Relaxed crystal structures

Cu8MnAl15O32 (C2/m), relaxed in r2SCAN+U:
{"group": "C2/m", "cell": {"a": 11.705, "b": 11.662, "c": 9.688, "beta": 127.11}, "sites": [["Cu", "4i", 0.0642, 0, 0.3857], ["Cu", "4i", 0.4401, 0, 0.6311], ["Cu", "8j", 0.0572, 0.2523, 0.8659], ["Mn", "2a", 0, 0, 0], ["Al", "2b", 0, 0.5, 0], ["Al", "4f", 0.25, 0.25, 0.5], ["Al", "4h", 0, 0.2514, 0.5], ["Al", "4i", 0.2517, 0, 0.0007], ["Al", "8j", 0.2487, 0.3747, 0.748], ["Al", "8j", 0.2496, 0.1254, 0.7509], ["O", "4i", 0.1398, 0, 0.2449], ["O", "4i", 0.1465, 0, 0.7576], ["O", "4i", 0.3525, 0, 0.2443], ["O", "4i", 0.358, 0, 0.7552], ["O", "8j", 0.1269, 0.1448, 0.5056], ["O", "8j", 0.1274, 0.3929, 0.0047], ["O", "8j", 0.128, 0.107, 0.0063], ["O", "8j", 0.1281, 0.3575, 0.5052], ["O", "8j", 0.1412, 0.251, 0.7451], ["O", "8j", 0.1474, 0.2501, 0.2557]]}

Cu8MnAl15O32 (C2/m), relaxed in r2SCANh:
{"group": "C2/m", "cell": {"a": 11.669, "b": 11.618, "c": 9.662, "beta": 127.11}, "sites": [["Cu", "4i", 0.0634, 0, 0.3843], ["Cu", "4i", 0.4411, 0, 0.6332], ["Cu", "8j", 0.0571, 0.2522, 0.8654], ["Mn", "2a", 0, 0, 0], ["Al", "2b", 0, 0.5, 0], ["Al", "4f", 0.25, 0.25, 0.5], ["Al", "4h", 0, 0.2516, 0.5], ["Al", "4i", 0.2513, 0, 0.0003], ["Al", "8j", 0.249, 0.3747, 0.7482], ["Al", "8j", 0.2495, 0.1255, 0.7508], ["O", "4i", 0.1391, 0, 0.244], ["O", "4i", 0.146, 0, 0.757], ["O", "4i", 0.3521, 0, 0.2439], ["O", "4i", 0.3579, 0, 0.7548], ["O", "8j", 0.1272, 0.107, 0.0058], ["O", "8j", 0.1268, 0.1447, 0.5055], ["O", "8j", 0.1283, 0.3578, 0.5052], ["O", "8j", 0.1276, 0.3929, 0.005], ["O", "8j", 0.1412, 0.251, 0.7453], ["O", "8j", 0.1472, 0.25, 0.2556]]}

Cu8Al15VO32 (C2/m), relaxed in r2SCAN+U:
{"group": "C2/m", "cell": {"a": 11.734, "b": 11.691, "c": 9.635, "beta": 127.08}, "sites": [["Cu", "4i", 0.0673, 0, 0.3833], ["Cu", "4i", 0.4416, 0, 0.633], ["Cu", "8j", 0.06, 0.2499, 0.8702], ["Al", "2a", 0, 0, 0], ["Al", "4f", 0.25, 0.25, 0.5], ["Al", "4h", 0, 0.2535, 0.5], ["Al", "4i", 0.2447, 0, 0.9977], ["Al", "8j", 0.2458, 0.1259, 0.7467], ["Al", "8j", 0.2489, 0.1244, 0.2499], ["V", "2b", 0, 0.5, 0], ["O", "4i", 0.1401, 0, 0.2457], ["O", "4i", 0.1443, 0, 0.7539], ["O", "4i", 0.3478, 0, 0.7409], ["O", "4i", 0.3522, 0, 0.2436], ["O", "8j", 0.1243, 0.1454, 0.5014], ["O", "8j", 0.1262, 0.1068, 0.0046], ["O", "8j", 0.1284, 0.3576, 0.5053], ["O", "8j", 0.1319, 0.3917, 0.006], ["O", "8j", 0.1409, 0.2511, 0.7452], ["O", "8j", 0.1473, 0.2514, 0.255]]}

Cu8PdAl15O32 (C2/m), relaxed in r2SCAN+U:
{"group": "C2/m", "cell": {"a": 11.769, "b": 11.655, "c": 9.691, "beta": 126.99}, "sites": [["Cu", "4i", 0.0599, 0, 0.3766], ["Cu", "4i", 0.4372, 0, 0.6264], ["Cu", "8j", 0.0548, 0.2524, 0.8623], ["Pd", "2a", 0, 0, 0], ["Al", "2b", 0, 0.5, 0], ["Al", "4f", 0.25, 0.25, 0.5], ["Al", "4h", 0, 0.2485, 0.5], ["Al", "4i", 0.2563, 0, 0.0032], ["Al", "8j", 0.2445, 0.374, 0.7452], ["Al", "8j", 0.2498, 0.3752, 0.2493], ["O", "4i", 0.1483, 0, 0.7586], ["O", "4i", 0.1499, 0, 0.2564], ["O", "4i", 0.3565, 0, 0.2475], ["O", "4i", 0.3588, 0, 0.7556], ["O", "8j", 0.1261, 0.3559, 0.503], ["O", "8j", 0.1263, 0.3925, 0.0047], ["O", "8j", 0.1278, 0.1436, 0.5061], ["O", "8j", 0.1367, 0.1093, 0.01], ["O", "8j", 0.14, 0.2496, 0.744], ["O", "8j", 0.1486, 0.2491, 0.2562]]}

Cu8Al15SiO32 (C2/m), relaxed in r2SCAN+U:
{"group": "C2/m", "cell": {"a": 11.635, "b": 11.658, "c": 9.642, "beta": 126.85}, "sites": [["Cu", "4i", 0.1768, 0, 0.6102], ["Cu", "4i", 0.3075, 0, 0.365], ["Cu", "8j", 0.1889, 0.2486, 0.129], ["Al", "2a", 0, 0, 0], ["Al", "4f", 0.25, 0.25, 0.5], ["Al", "4h", 0, 0.2537, 0.5], ["Al", "4i", 0.2509, 0, 0.9988], ["Al", "8j", 0.0019, 0.1259, 0.7508], ["Al", "8j", 0.002, 0.375, 0.2496], ["Si", "2b", 0, 0.5, 0], ["O", "4i", 0.1022, 0, 0.2447], ["O", "4i", 0.112, 0, 0.7568], ["O", "4i", 0.3924, 0, 0.2416], ["O", "4i", 0.3982, 0, 0.7697], ["O", "8j", 0.1042, 0.2521, 0.7464], ["O", "8j", 0.1091, 0.2491, 0.2553], ["O", "8j", 0.1152, 0.3964, 0.9969], ["O", "8j", 0.1209, 0.1455, 0.4947], ["O", "8j", 0.1228, 0.3589, 0.4925], ["O", "8j", 0.124, 0.1068, 0.9952]]}

Cu8FeAl15O32 (C2/m), relaxed in r2SCAN+U:
{"group": "C2/m", "cell": {"a": 11.76, "b": 11.696, "c": 9.638, "beta": 127.28}, "sites": [["Cu", "4i", 0.0578, 0, 0.3674], ["Cu", "4i", 0.4327, 0, 0.6164], ["Cu", "8j", 0.0592, 0.2506, 0.8673], ["Fe", "2a", 0, 0, 0], ["Al", "2b", 0, 0.5, 0], ["Al", "4f", 0.25, 0.25, 0.5], ["Al", "4h", 0, 0.2468, 0.5], ["Al", "4i", 0.2549, 0, 0.0027], ["Al", "8j", 0.2461, 0.3742, 0.7481], ["Al", "8j", 0.2488, 0.3757, 0.2497], ["O", "4i", 0.1468, 0, 0.7545], ["O", "4i", 0.1517, 0, 0.259], ["O", "4i", 0.3575, 0, 0.2487], ["O", "4i", 0.3592, 0, 0.7539], ["O", "8j", 0.1247, 0.3543, 0.5016], ["O", "8j", 0.1259, 0.3933, 0.0042], ["O", "8j", 0.1279, 0.1426, 0.5047], ["O", "8j", 0.1359, 0.1095, 0.0068], ["O", "8j", 0.1407, 0.2486, 0.7451], ["O", "8j", 0.147, 0.2489, 0.2542]]}

Cu8Al15SbO32 (C2/m), relaxed in r2SCAN+U:
{"group": "C2/m", "cell": {"a": 11.749, "b": 11.649, "c": 9.778, "beta": 126.38}, "sites": [["Cu", "4i", 0.0631, 0, 0.3711], ["Cu", "4i", 0.4399, 0, 0.6086], ["Cu", "8j", 0.0518, 0.2421, 0.8579], ["Al", "2a", 0, 0, 0], ["Al", "4f", 0.25, 0.25, 0.5], ["Al", "4h", 0, 0.2504, 0.5], ["Al", "4i", 0.2417, 0, 0.996], ["Al", "8j", 0.2414, 0.127, 0.7418], ["Al", "8j", 0.2495, 0.3744, 0.7509], ["Sb", "2b", 0, 0.5, 0], ["O", "4i", 0.1403, 0, 0.2423], ["O", "4i", 0.1473, 0, 0.7574], ["O", "4i", 0.3509, 0, 0.2366], ["O", "4i", 0.358, 0, 0.7508], ["O", "8j", 0.1277, 0.1078, 0.0074], ["O", "8j", 0.1278, 0.1427, 0.5053], ["O", "8j", 0.1284, 0.3557, 0.5091], ["O", "8j", 0.1344, 0.3895, 0.0117], ["O", "8j", 0.1376, 0.2495, 0.7408], ["O", "8j", 0.1509, 0.2509, 0.2598]]}

Cu8CoAl15O32 (C2/m), relaxed in r2SCAN+U:
{"group": "C2/m", "cell": {"a": 11.721, "b": 11.69, "c": 9.615, "beta": 127.51}, "sites": [["Cu", "4i", 0.058, 0, 0.3658], ["Cu", "4i", 0.4364, 0, 0.6226], ["Cu", "8j", 0.0612, 0.2498, 0.8731], ["Co", "2a", 0, 0, 0], ["Al", "2b", 0, 0.5, 0], ["Al", "4f", 0.25, 0.25, 0.5], ["Al", "4h", 0, 0.2488, 0.5], ["Al", "4i", 0.2515, 0, 0.0007], ["Al", "8j", 0.2496, 0.3754, 0.2504], ["Al", "8j", 0.2499, 0.3747, 0.7504], ["O", "4i", 0.1456, 0, 0.2504], ["O", "4i", 0.1466, 0, 0.7535], ["O", "4i", 0.3549, 0, 0.247], ["O", "4i", 0.3587, 0, 0.7537], ["O", "8j", 0.1262, 0.3556, 0.503], ["O", "8j", 0.1264, 0.3936, 0.0032], ["O", "8j", 0.1271, 0.1431, 0.5034], ["O", "8j", 0.128, 0.1062, 0.0031], ["O", "8j", 0.1425, 0.2496, 0.7472], ["O", "8j", 0.1456, 0.2497, 0.2531]]}

Cu8Al15RhO32 (C2/m), relaxed in r2SCAN+U:
{"group": "C2/m", "cell": {"a": 11.784, "b": 11.678, "c": 9.63, "beta": 127.2}, "sites": [["Cu", "4i", 0.0672, 0, 0.3834], ["Cu", "4i", 0.4454, 0, 0.6401], ["Cu", "8j", 0.0581, 0.2503, 0.8667], ["Al", "2a", 0, 0, 0], ["Al", "4f", 0.25, 0.25, 0.5], ["Al", "4h", 0, 0.2545, 0.5], ["Al", "4i", 0.2425, 0, 0.9962], ["Al", "8j", 0.2448, 0.1263, 0.747], ["Al", "8j", 0.2487, 0.124, 0.2501], ["Rh", "2b", 0, 0.5, 0], ["O", "4i", 0.1404, 0, 0.2459], ["O", "4i", 0.1417, 0, 0.7507], ["O", "4i", 0.3446, 0, 0.738], ["O", "4i", 0.3519, 0, 0.2443], ["O", "8j", 0.1241, 0.1461, 0.5011], ["O", "8j", 0.1253, 0.107, 0.0041], ["O", "8j", 0.1284, 0.3582, 0.5048], ["O", "8j", 0.1384, 0.3906, 0.0079], ["O", "8j", 0.1405, 0.2519, 0.7452], ["O", "8j", 0.1475, 0.2516, 0.2543]]}
